Relaxed structures: Pnma Li3PO4(100) on Pmn21 Cu2CdSiS4(110)

2 cells of Li3PO4(100) on 1 of Cu2CdSiS4(110), with [010] along [001]; the film is strained by +2.6% and +1.8% in the plane and −1.7% along its normal. The learned potential PET-MAD placed the film on the substrate, for up to three pairs of terminations. DFT then relaxed up to 6 Å on each side of the interface, with the rest of the substrate held and the rest of the film rigid, and the same atoms of each slab alone.

The interface (10 Cd, 20 Cu, 48 Li, 64 O, 16 P, 40 S and 10 Si atoms), relaxed in r2SCAN+rVV10:
208
Lattice="6.2235 0 0 0 9.9296 0 0 0 57.6" pbc="T T F"
S 3.618 6.314 6.81
S 0.896 8.89 7.303
Cd 5.972 6.706 7.442
Cu 3 8.234 7.769
S 3.854 3.045 7.921
Si 3.15 4.959 8.403
S 0.994 4.838 8.521
Cu 5.929 3.002 8.61
S 4.173 9.624 9.036
Si 0.084 9.465 9.183
S 0.939 1.444 9.574
Cu 3.241 1.719 9.644
S 3.93 5.658 10.308
Cu 6.219 5.879 10.318
S 0.591 8.066 10.747
Cd 3.143 8.039 10.782
Cd 0.011 2.332 11.773
S 3.712 2.282 11.798
Cu 3.109 4.461 12.1
S 0.84 4.693 12.154
Cu 6.221 8.81 12.827
S 3.952 8.902 13.048
Si 3.154 0.931 13.362
S 1.022 0.811 13.504
S 4.133 5.447 13.893
Si 0.042 5.327 14.034
S 0.84 7.286 14.348
Cu 3.109 7.378 14.569
S 3.952 1.565 15.242
Cu 6.221 1.798 15.296
S 0.595 3.991 15.613
Cd 3.13 3.945 15.667
Cd 0.018 8.098 16.626
S 3.707 8.053 16.68
Cu 3.109 0.317 16.997
S 0.84 0.549 17.05
Cu 6.221 4.666 17.724
S 3.952 4.758 17.944
Si 3.154 6.716 18.259
S 1.022 6.597 18.4
S 4.133 1.303 18.789
Si 0.042 1.183 18.93
S 0.84 3.142 19.245
Cu 3.109 3.233 19.466
S 3.952 7.35 20.139
Cu 6.221 7.583 20.192
S 0.595 9.776 20.509
Cd 3.13 9.73 20.564
Cd 0.018 3.954 21.522
S 3.707 3.908 21.576
Cu 3.109 6.102 21.893
S 0.84 6.334 21.947
Cu 6.221 0.522 22.62
S 3.952 0.613 22.841
Si 3.154 2.572 23.155
S 1.022 2.452 23.297
S 4.133 7.088 23.686
Si 0.042 6.968 23.827
S 0.84 8.927 24.142
Cu 3.109 9.019 24.362
S 3.952 3.206 25.035
Cu 6.221 3.439 25.089
S 0.591 5.625 25.396
Cd 3.098 5.556 25.379
Cd 0.044 9.735 26.42
S 3.718 9.72 26.476
S 0.825 2.208 26.807
Cu 3.106 2.021 26.854
Cu 0.06 6.229 27.536
S 4.003 6.352 27.611
Si 3.212 8.29 27.994
S 1.075 8.178 28.195
Si 0.066 2.931 28.68
S 4.109 2.905 28.723
Cu 2.875 4.747 28.659
S 0.746 4.838 29.2
Cu 6.129 9.565 29.471
S 4.067 8.773 29.889
Cd 3.125 1.113 30.198
S 0.627 1.599 30.221
Li 5.19 2.897 32.318
O 2.421 0.985 32.428
O 4.903 0.966 32.437
Li 2.091 2.967 32.385
O 2.374 5.933 32.398
O 4.923 5.944 32.406
Li 2.192 7.816 32.378
Li 5.107 7.825 32.36
O 3.656 3.827 32.975
Li 0.532 5.845 33.045
Li 0.525 0.916 33.098
P 3.651 5.392 33.057
O 3.642 8.816 33.141
P 3.671 0.434 33.181
O 0.538 8.023 33.326
O 0.523 3.015 33.379
O 3.64 0.939 34.628
O 3.643 5.796 34.563
Li 3.649 3.026 34.774
P 0.527 3.507 34.845
Li 3.644 7.859 34.807
P 0.534 8.463 34.812
O 0.535 0.083 34.876
O 0.53 5.05 34.867
O 1.795 7.918 35.527
O 5.493 7.922 35.521
Li 2.041 1.005 35.647
Li 5.248 1.006 35.644
O 1.795 2.977 35.553
O 5.487 2.977 35.559
Li 2.055 5.931 35.609
Li 5.231 5.937 35.606
Li 2.107 3.468 37.392
Li 5.176 3.461 37.388
Li 2.107 8.433 37.392
Li 5.176 8.426 37.388
O 2.373 0.474 37.457
O 4.915 0.491 37.454
O 2.373 5.439 37.457
O 4.915 5.456 37.454
O 3.643 2.55 38.145
O 3.643 7.515 38.145
P 3.643 1.001 38.17
P 3.643 5.966 38.17
Li 0.529 0.473 38.263
Li 0.529 5.438 38.263
O 0.529 3.416 38.504
O 0.529 8.381 38.504
O 3.639 0.491 39.623
O 3.639 5.456 39.623
Li 3.638 3.436 39.866
Li 3.638 8.401 39.866
O 0.526 1.36 39.984
P 0.525 2.909 39.958
O 0.526 6.325 39.984
P 0.525 7.874 39.958
Li 2.061 0.443 40.735
Li 5.218 0.448 40.74
O 1.794 3.438 40.671
O 5.476 3.418 40.673
Li 2.061 5.408 40.735
Li 5.218 5.413 40.74
O 1.794 8.403 40.671
O 5.476 8.383 40.673
Li 2.106 2.929 42.501
Li 5.173 2.925 42.505
Li 2.106 7.894 42.501
Li 5.173 7.89 42.505
O 2.366 0.937 42.568
O 4.909 0.953 42.57
O 2.366 5.902 42.568
O 4.909 5.918 42.57
P 3.638 0.426 43.283
O 3.637 3.842 43.257
P 3.638 5.391 43.283
O 3.637 8.807 43.257
Li 0.529 0.953 43.375
Li 0.529 5.918 43.375
O 0.527 2.975 43.616
O 0.527 7.94 43.616
O 3.642 0.935 44.737
O 3.642 5.9 44.737
Li 3.643 2.958 44.977
Li 3.643 7.923 44.977
O 0.531 0.068 45.097
P 0.53 3.483 45.07
O 0.531 5.032 45.097
P 0.53 8.448 45.07
Li 5.22 0.987 45.85
O 1.802 2.973 45.785
O 5.482 2.957 45.782
Li 5.22 5.952 45.85
O 1.802 7.938 45.785
O 5.482 7.921 45.782
Li 2.064 0.979 45.852
Li 2.064 5.944 45.852
Li 2.112 3.467 47.612
Li 5.177 3.462 47.61
Li 2.112 8.432 47.612
Li 5.177 8.427 47.61
O 2.374 0.48 47.678
O 4.909 0.475 47.676
O 2.374 5.445 47.678
O 4.909 5.44 47.676
O 3.644 2.555 48.341
O 3.644 7.52 48.341
Li 0.531 0.492 48.412
P 3.643 1.012 48.382
Li 0.531 5.457 48.412
P 3.643 5.977 48.382
O 0.532 3.397 48.67
O 0.532 8.362 48.67
O 3.643 0.534 49.855
O 3.643 5.499 49.855
Li 3.643 3.363 50.128
Li 3.643 8.328 50.128
O 0.532 1.362 50.169
P 0.532 2.924 50.15
O 0.532 6.327 50.169
P 0.532 7.889 50.15
Li 1.998 0.361 50.751
Li 5.286 0.362 50.75
O 1.809 3.443 50.831
O 5.479 3.443 50.831
Li 1.998 5.326 50.751
Li 5.286 5.327 50.75
O 1.809 8.408 50.831
O 5.479 8.407 50.831

The strained slab of Pnma Li3PO4(100) alone (48 Li, 64 O and 16 P atoms), relaxed in r2SCAN+rVV10:
128
Lattice="6.2235 0 0 0 9.9296 0 0 0 32" pbc="T T F"
O 2.365 0.97 6.779
O 4.916 0.97 6.78
Li 2.167 2.849 6.84
Li 5.114 2.85 6.842
O 2.365 5.934 6.779
O 4.916 5.934 6.781
Li 2.167 7.814 6.841
Li 5.114 7.814 6.842
O 3.64 3.847 7.432
O 3.64 8.812 7.431
P 3.64 0.446 7.46
Li 0.529 0.863 7.471
P 3.639 5.411 7.46
Li 0.529 5.826 7.471
O 0.529 3.037 7.746
O 0.529 8.001 7.746
O 3.639 0.909 8.943
O 3.639 5.875 8.943
Li 3.638 2.974 9.187
P 0.528 3.503 9.224
Li 3.639 7.94 9.187
P 0.528 8.467 9.223
O 0.529 0.083 9.27
O 0.529 5.047 9.271
O 1.793 2.964 9.931
O 5.484 2.966 9.928
O 1.793 7.93 9.93
O 5.484 7.931 9.928
Li 2.058 0.985 10.003
Li 5.223 0.987 9.999
Li 2.058 5.95 10.003
Li 5.223 5.952 9.999
O 2.369 0.479 11.836
O 4.912 0.496 11.832
Li 2.103 3.473 11.771
Li 5.172 3.466 11.767
O 2.369 5.443 11.836
O 4.912 5.46 11.832
Li 2.103 8.437 11.771
Li 5.172 8.431 11.767
P 3.64 1.006 12.548
O 3.639 2.555 12.524
P 3.64 5.97 12.548
O 3.639 7.519 12.524
Li 0.525 0.477 12.642
Li 0.525 5.442 12.642
O 0.525 3.421 12.882
O 0.525 8.386 12.882
O 3.635 0.495 14.002
O 3.635 5.46 14.002
Li 3.634 3.44 14.244
Li 3.634 8.405 14.244
P 0.521 2.913 14.337
P 0.521 7.878 14.337
O 0.523 1.364 14.363
O 0.523 6.329 14.363
O 1.791 3.442 15.049
O 1.791 8.407 15.049
Li 2.057 0.447 15.113
Li 5.214 0.452 15.118
O 5.472 3.422 15.052
Li 2.057 5.412 15.113
Li 5.214 5.417 15.118
O 5.472 8.387 15.052
O 2.362 0.941 16.946
O 4.905 0.957 16.949
Li 2.102 2.933 16.88
Li 5.17 2.93 16.884
O 2.362 5.906 16.946
O 4.905 5.922 16.949
Li 2.102 7.898 16.88
Li 5.17 7.895 16.884
O 3.633 3.847 17.635
O 3.633 8.812 17.635
P 3.634 0.431 17.662
P 3.634 5.396 17.662
Li 0.525 0.957 17.754
Li 0.525 5.922 17.754
O 0.523 2.979 17.994
O 0.523 7.944 17.994
O 3.638 0.94 19.115
O 3.638 5.905 19.115
Li 3.639 2.963 19.355
P 0.526 3.488 19.448
Li 3.639 7.928 19.355
P 0.526 8.453 19.448
O 0.528 0.072 19.475
O 0.528 5.037 19.475
Li 2.06 0.983 20.23
Li 5.216 0.992 20.228
O 1.798 2.977 20.164
O 5.479 2.961 20.16
Li 2.06 5.948 20.23
Li 5.216 5.957 20.228
O 1.798 7.942 20.164
O 5.479 7.926 20.16
Li 2.108 3.472 21.99
Li 5.173 3.467 21.988
Li 2.108 8.437 21.99
Li 5.173 8.431 21.988
O 2.371 0.484 22.056
O 4.905 0.479 22.054
O 2.371 5.449 22.056
O 4.905 5.444 22.054
O 3.64 2.56 22.72
O 3.64 7.525 22.72
Li 0.527 0.497 22.79
P 3.639 1.016 22.76
Li 0.527 5.462 22.79
P 3.639 5.981 22.76
O 0.529 3.401 23.049
O 0.529 8.366 23.049
O 3.639 0.539 24.234
O 3.639 5.503 24.234
O 0.528 1.366 24.548
P 0.528 2.928 24.529
Li 3.64 3.368 24.506
O 0.528 6.331 24.548
P 0.528 7.893 24.529
Li 3.64 8.332 24.506
Li 1.994 0.366 25.13
Li 5.282 0.366 25.129
Li 1.994 5.331 25.13
Li 5.282 5.331 25.129
O 1.805 3.447 25.21
O 5.475 3.447 25.209
O 1.805 8.412 25.21
O 5.475 8.412 25.209
